Relaxed crystal structures

Th2Mn2I (Cmcm), relaxed in r2SCAN:
{"group": "Cmcm", "cell": {"a": 4.373, "b": 7.024, "c": 17.759}, "sites": [["Th", "8f", 0, 0.0014, 0.1024], ["Mn", "8f", 0, 0.3373, 0.5032], ["I", "4c", 0, 0.3374, 0.25]]}

MnThN3 (Pm-3m), relaxed in r2SCAN:
{"group": "Pm-3m", "cell": {"a": 3.818}, "sites": [["Th", "1a", 0, 0, 0], ["Mn", "1b", 0.5, 0.5, 0.5], ["N", "3c", 0, 0.5, 0.5]]}

ThMnH3 (P4/mmm), relaxed in r2SCAN:
{"group": "P4/mmm", "cell": {"a": 3.822, "c": 3.581}, "sites": [["Th", "1a", 0, 0, 0], ["Mn", "1d", 0.5, 0.5, 0.5], ["H", "1c", 0.5, 0.5, 0], ["H", "2e", 0, 0.5, 0.5]]}

ThMnNiSi2 (P42/mmc), relaxed in r2SCAN:
{"group": "P4_2/mmc", "cell": {"a": 4.057, "c": 10.113}, "sites": [["Th", "2c", 0, 0.5, 0], ["Mn", "2e", 0, 0, 0.25], ["Ni", "2f", 0.5, 0.5, 0.25], ["Si", "4i", 0, 0.5, 0.3772]]}

ThMnRhSi2 (P42/mmc), relaxed in r2SCAN:
{"group": "P4_2/mmc", "cell": {"a": 4.074, "c": 10.404}, "sites": [["Th", "2c", 0, 0.5, 0], ["Mn", "2e", 0, 0, 0.25], ["Rh", "2f", 0.5, 0.5, 0.25], ["Si", "4i", 0, 0.5, 0.3817]]}

ThMnPdSi2 (P42/mmc), relaxed in r2SCAN:
{"group": "P4_2/mmc", "cell": {"a": 4.108, "c": 10.502}, "sites": [["Th", "2c", 0, 0.5, 0], ["Mn", "2e", 0, 0, 0.25], ["Pd", "2f", 0.5, 0.5, 0.25], ["Si", "4i", 0, 0.5, 0.3852]]}

ThMnCuSi2 (P42/mmc), relaxed in r2SCAN:
{"group": "P4_2/mmc", "cell": {"a": 4.081, "c": 10.265}, "sites": [["Th", "2c", 0, 0.5, 0], ["Mn", "2e", 0, 0, 0.25], ["Cu", "2f", 0.5, 0.5, 0.25], ["Si", "4i", 0, 0.5, 0.3808]]}

ThMnCuSi2 (P42/mmc), relaxed in PBE:
{"group": "P4_2/mmc", "cell": {"a": 4.1, "c": 10.015}, "sites": [["Th", "2c", 0, 0.5, 0], ["Mn", "2e", 0, 0, 0.25], ["Cu", "2f", 0.5, 0.5, 0.25], ["Si", "4i", 0, 0.5, 0.3767]]}

ThMnCuGe2 (P42/mmc), relaxed in r2SCAN:
{"group": "P4_2/mmc", "cell": {"a": 4.142, "c": 10.605}, "sites": [["Th", "2c", 0, 0.5, 0], ["Mn", "2e", 0, 0, 0.25], ["Cu", "2f", 0.5, 0.5, 0.25], ["Ge", "4i", 0, 0.5, 0.3793]]}

ThMnZnGe2 (P42/mmc), relaxed in r2SCAN:
{"group": "P4_2/mmc", "cell": {"a": 4.113, "c": 11.202}, "sites": [["Th", "2c", 0, 0.5, 0], ["Mn", "2e", 0, 0, 0.25], ["Zn", "2f", 0.5, 0.5, 0.25], ["Ge", "4i", 0, 0.5, 0.3842]]}

LiThMnGe2 (P42/mmc), relaxed in r2SCAN:
{"group": "P4_2/mmc", "cell": {"a": 4.169, "c": 10.843}, "sites": [["Th", "2c", 0, 0.5, 0], ["Mn", "2e", 0, 0, 0.25], ["Li", "2f", 0.5, 0.5, 0.25], ["Ge", "4i", 0, 0.5, 0.3827]]}

ThMnCuGe2 (I-4m2), relaxed in r2SCAN:
{"group": "I-4m2", "cell": {"a": 4.16, "c": 10.553}, "sites": [["Th", "2a", 0, 0, 0], ["Mn", "2c", 0, 0.5, 0.25], ["Cu", "2d", 0, 0.5, 0.75], ["Ge", "4e", 0, 0, 0.3781]]}

ThMnGa3 (P42/mmc), relaxed in r2SCAN:
{"group": "P4_2/mmc", "cell": {"a": 4.17, "c": 10.99}, "sites": [["Th", "2c", 0, 0.5, 0], ["Mn", "2e", 0, 0, 0.25], ["Ga", "2f", 0.5, 0.5, 0.25], ["Ga", "4i", 0, 0.5, 0.386]]}

ThMnRhP2 (P42/mmc), relaxed in r2SCAN:
{"group": "P4_2/mmc", "cell": {"a": 3.868, "c": 11.42}, "sites": [["Th", "2c", 0, 0.5, 0], ["Mn", "2e", 0, 0, 0.25], ["Rh", "2f", 0.5, 0.5, 0.25], ["P", "4i", 0, 0.5, 0.3757]]}

LiThMnSi2 (P42/mmc), relaxed in r2SCAN:
{"group": "P4_2/mmc", "cell": {"a": 4.127, "c": 10.537}, "sites": [["Th", "2c", 0, 0.5, 0], ["Mn", "2e", 0, 0, 0.25], ["Li", "2f", 0.5, 0.5, 0.25], ["Si", "4i", 0, 0.5, 0.3853]]}

ThMnCuGe2 (P42/mmc), relaxed in PBE:
{"group": "P4_2/mmc", "cell": {"a": 4.144, "c": 10.567}, "sites": [["Th", "2c", 0, 0.5, 0], ["Mn", "2e", 0, 0, 0.25], ["Cu", "2f", 0.5, 0.5, 0.25], ["Ge", "4i", 0, 0.5, 0.3781]]}
